Relaxed structures: P42/nmc ZrO2(001) on R-3c Cr2O3(0001)

5 cells of ZrO2(001) on 3 of Cr2O3(0001), with [110] along [1-210]; the film is strained by +1.0% and −2.8% in the plane and +0.7% along its normal. The learned potential PET-MAD placed the film on the substrate, for up to three pairs of terminations. DFT then relaxed up to 6 Å on each side of the interface, with the rest of the substrate held and the rest of the film rigid, and the same atoms of each slab alone.

The interface (48 Cr, 142 O and 35 Zr atoms), relaxed in r2SCAN+rVV10:
225
Lattice="4.943 0 0 -2.4715 12.8424 0 0 0 50.4" pbc="T T F"
Cr -0.002 2.854 7.136
Cr 2.47 7.135 7.136
Cr -0.002 11.416 7.136
O 1.537 0.067 7.295
O 4.116 1.299 7.295
O 1.758 2.915 7.294
O 4.008 4.348 7.295
O 1.644 5.579 7.295
O -0.713 7.196 7.294
O 1.537 8.628 7.295
O -0.827 9.86 7.295
O 1.758 11.477 7.294
Cr 2.471 1.427 8.204
Cr -0.001 5.707 8.204
Cr 2.471 9.988 8.204
Cr 4.942 0 8.551
Cr 2.471 4.281 8.551
Cr -0.001 8.562 8.551
O 3.24 0.105 9.551
O 0.944 1.421 9.552
O 3.231 2.754 9.552
O 0.768 4.386 9.551
O 3.415 5.701 9.552
O 0.759 7.035 9.552
O 3.24 8.667 9.551
O 0.944 9.982 9.552
O -1.712 11.315 9.552
Cr -0.001 2.854 10.403
Cr 2.471 7.135 10.403
Cr -0.001 11.415 10.403
Cr 2.471 1.427 10.981
Cr 0 5.708 10.981
Cr 2.471 9.989 10.981
O 4.183 1.537 11.822
O 1.521 2.854 11.822
O -0.76 4.171 11.822
O 1.711 5.818 11.822
O -0.951 7.135 11.822
O 1.711 8.451 11.822
O -0.76 10.099 11.822
O 1.52 11.415 11.822
O -0.76 12.732 11.822
Cr 0 0 12.77
Cr 2.471 4.281 12.77
Cr 0 8.562 12.77
Cr 0 2.854 13.144
Cr 2.471 7.135 13.144
Cr 0 11.415 13.144
O 3.423 0 14.093
O 0.76 1.317 14.093
O 3.232 2.964 14.093
O 0.951 4.281 14.093
O 3.232 5.598 14.093
O 0.76 7.245 14.093
O -1.52 8.562 14.093
O 0.76 9.878 14.093
O -1.711 11.526 14.093
Cr 2.471 1.427 15.041
Cr 0 5.708 15.041
Cr 2.471 9.989 15.041
Cr 0 0 15.415
Cr 2.471 4.281 15.415
Cr 0 8.562 15.415
O 1.711 0.11 16.363
O 3.992 1.427 16.363
O 1.711 2.744 16.363
O -0.76 4.391 16.363
O 1.521 5.708 16.363
O -0.76 7.024 16.363
O 1.711 8.672 16.363
O -0.951 9.989 16.363
O 1.711 11.305 16.363
Cr 0 2.854 17.312
Cr 2.471 7.135 17.312
Cr 0 11.415 17.312
Cr 2.471 1.427 17.686
Cr 0 5.708 17.686
Cr 2.471 9.989 17.686
O 0.76 1.537 18.634
O 3.422 2.854 18.634
O 0.76 4.171 18.634
O 3.232 5.818 18.634
O 0.951 7.135 18.634
O 3.232 8.451 18.634
O 0.76 10.099 18.634
O -1.52 11.415 18.634
O 0.76 12.732 18.634
Cr 2.474 4.288 19.608
Cr 0.002 8.562 19.563
Cr -2.459 12.84 19.582
Cr 2.487 7.124 19.949
Cr 0.017 11.424 19.942
Cr 0.003 2.865 19.958
O 1.579 -0.001 20.907
O 4.206 1.308 20.878
O 1.709 2.989 20.909
O 1.698 5.621 20.931
O -0.732 7.195 20.887
O 1.553 8.595 20.852
O -0.785 9.911 20.872
O 1.73 11.529 20.92
O 4.01 4.295 20.96
Cr 2.508 1.461 21.898
Cr 2.456 9.96 21.851
Cr 0.027 5.736 22.004
Cr 0.005 8.573 22.124
Cr 0.064 0.037 22.189
Cr 2.465 4.326 22.236
O 0.936 1.508 22.975
O 3.257 8.695 23.004
O 3.165 2.826 23.14
O 0.781 7.134 23.117
O 0.933 9.951 23.081
O 3.378 0.224 23.18
O 3.433 5.687 23.192
O 0.899 4.429 23.54
Cr -0.067 2.814 23.687
Cr 2.512 7.176 23.698
Cr 0.238 11.476 23.709
O -1.633 11.751 23.688
O 1.243 11.245 25.399
O 1.79 1.03 25.533
O -0.632 3.376 25.473
O 2.066 6.348 25.455
O -0.545 8.491 25.577
Zr -1.955 12.361 25.78
Zr 0.772 4.817 25.881
Zr 3.079 2.117 26.553
Zr 0.489 9.843 26.609
Zr 3.27 7.351 26.743
O -1.095 11.095 27.111
O 4.364 0.627 27.156
O 1.801 3.691 27.16
O -0.386 5.824 27.221
O 1.908 8.674 27.512
O 2.056 1.185 28.207
O 4.202 3.224 28.179
O 2.16 6.252 28.243
O -0.568 8.658 28.231
O 1.431 11.021 28.233
Zr 3.377 4.865 29.042
Zr -1.842 10.183 29.012
Zr 0.799 12.71 29.143
Zr 0.811 2.43 29.153
Zr 0.909 7.543 29.245
O -0.584 11.44 30.049
O 4.579 1.08 30.13
O 2.04 3.734 30.116
O -0.404 6.17 30.074
O 2.162 8.832 30.208
O -0.397 3.658 30.727
O 1.962 11.44 30.722
O 2.095 1.111 30.764
O 2.016 6.309 30.788
O -0.272 8.715 30.785
Zr 3.322 2.377 31.764
Zr 0.851 4.946 31.764
Zr 3.322 7.514 31.764
Zr 0.851 10.082 31.764
Zr -1.621 12.651 31.764
O 4.562 1.096 32.807
O 2.091 3.665 32.807
O -0.381 6.233 32.807
O 2.091 8.802 32.807
O -0.381 11.37 32.807
O 2.09 1.096 33.34
O -0.381 3.664 33.34
O 2.09 6.233 33.34
O -0.381 8.801 33.34
O 2.09 11.37 33.34
Zr 0.851 2.378 34.384
Zr 3.322 4.947 34.384
Zr 0.851 7.515 34.384
Zr -1.621 10.083 34.384
Zr 0.851 12.652 34.384
O 4.56 1.093 35.427
O 2.089 3.662 35.427
O -0.383 6.23 35.427
O 2.089 8.799 35.427
O -0.383 11.367 35.427
O 2.088 1.093 35.959
O -0.384 3.661 35.959
O 2.088 6.229 35.959
O -0.384 8.798 35.959
O 2.088 11.366 35.959
Zr 3.322 2.377 37.002
Zr 0.851 4.946 37.002
Zr 3.322 7.514 37.002
Zr 0.851 10.082 37.002
Zr -1.621 12.651 37.002
O 4.567 1.101 38.018
O 2.095 3.67 38.018
O -0.376 6.238 38.018
O 2.095 8.807 38.018
O -0.376 11.375 38.018
O 2.095 1.099 38.624
O -0.377 3.667 38.624
O 2.095 6.236 38.624
O -0.377 8.804 38.624
O 2.095 11.373 38.624
Zr 0.847 2.374 39.636
Zr 3.318 4.942 39.636
Zr 0.847 7.511 39.636
Zr -1.625 10.079 39.636
Zr 0.847 12.648 39.636
O 4.567 1.08 40.617
O 2.096 3.648 40.617
O -0.376 6.217 40.617
O 2.096 8.785 40.617
O -0.376 11.354 40.617
O 2.097 1.077 41.342
O -0.374 3.646 41.342
O 2.097 6.214 41.342
O -0.374 8.782 41.342
O 2.097 11.351 41.342
Zr 3.331 2.363 42.292
Zr 0.859 4.932 42.292
Zr 3.331 7.5 42.292
Zr 0.859 10.069 42.292
Zr -1.612 12.637 42.292
O 4.568 1.082 43.252
O 2.097 3.65 43.252
O -0.375 6.219 43.252
O 2.097 8.787 43.252
O -0.375 11.356 43.252

The strained slab of P42/nmc ZrO2(001) alone (70 O and 35 Zr atoms), relaxed in r2SCAN+rVV10:
105
Lattice="4.943 0 0 -2.4715 12.8424 0 0 0 32" pbc="T T F"
O 2.129 1.084 7.139
O -0.343 3.654 7.139
O 2.127 6.223 7.139
O -0.343 8.79 7.138
O 2.131 11.357 7.139
Zr 3.365 2.369 8.091
Zr 0.893 4.938 8.091
Zr 3.365 7.506 8.091
Zr 0.894 10.073 8.09
Zr -1.577 12.642 8.091
O 4.602 1.084 9.041
O 2.129 3.652 9.041
O -0.345 6.219 9.041
O 2.128 8.789 9.043
O -0.339 11.359 9.042
O 2.128 1.08 9.765
O -0.345 3.647 9.765
O 2.124 6.215 9.765
O -0.345 8.785 9.765
O 2.131 11.355 9.765
Zr 3.35 4.921 10.749
Zr 0.88 12.626 10.749
Zr 0.879 2.352 10.75
Zr 0.879 7.489 10.751
Zr -1.592 10.058 10.751
O 4.591 1.066 11.762
O 2.118 3.636 11.762
O -0.355 6.204 11.762
O 2.119 8.772 11.762
O -0.35 11.34 11.762
O 2.119 1.066 12.361
O -0.354 3.635 12.361
O 2.116 6.205 12.361
O -0.353 8.771 12.361
O 2.12 11.339 12.361
Zr 3.349 2.354 13.381
Zr 0.878 4.923 13.381
Zr 3.349 7.491 13.381
Zr 0.877 10.06 13.381
Zr -1.594 12.628 13.381
O 4.589 1.074 14.425
O 2.118 3.642 14.425
O -0.354 6.211 14.425
O 2.118 8.779 14.425
O -0.354 11.348 14.425
O 2.117 1.073 14.958
O -0.354 3.641 14.958
O 2.117 6.21 14.958
O -0.354 8.778 14.958
O 2.117 11.347 14.958
Zr 0.878 2.355 16.001
Zr 3.349 4.924 16.001
Zr 0.878 7.492 16.001
Zr -1.594 10.061 16.001
Zr 0.878 12.629 16.001
O 4.587 1.07 17.045
O 2.116 3.639 17.045
O -0.356 6.207 17.045
O 2.116 8.776 17.045
O -0.356 11.344 17.045
O 2.114 1.07 17.577
O -0.357 3.638 17.577
O 2.114 6.207 17.577
O -0.357 8.775 17.577
O 2.114 11.344 17.577
Zr 3.349 2.354 18.62
Zr 0.878 4.923 18.62
Zr 3.349 7.491 18.62
Zr 0.877 10.06 18.62
Zr -1.594 12.628 18.62
O 4.594 1.079 19.635
O 2.122 3.647 19.635
O -0.35 6.216 19.635
O 2.122 8.784 19.635
O -0.349 11.353 19.635
O 2.121 1.076 20.241
O -0.35 3.644 20.241
O 2.121 6.213 20.241
O -0.35 8.781 20.241
O 2.121 11.35 20.241
Zr 0.873 2.351 21.254
Zr 3.345 4.92 21.254
Zr 0.874 7.488 21.254
Zr -1.598 10.057 21.254
Zr 0.873 12.625 21.254
O 4.594 1.057 22.234
O 2.123 3.626 22.234
O -0.349 6.194 22.234
O 2.123 8.762 22.234
O -0.349 11.331 22.234
O 2.124 1.054 22.959
O -0.347 3.623 22.959
O 2.124 6.191 22.959
O -0.347 8.76 22.959
O 2.124 11.328 22.959
Zr 3.357 2.34 23.91
Zr 0.886 4.909 23.91
Zr 3.357 7.477 23.91
Zr 0.886 10.046 23.91
Zr -1.586 12.614 23.91
O 4.595 1.059 24.869
O 2.123 3.627 24.869
O -0.348 6.196 24.869
O 2.123 8.764 24.869
O -0.348 11.333 24.869
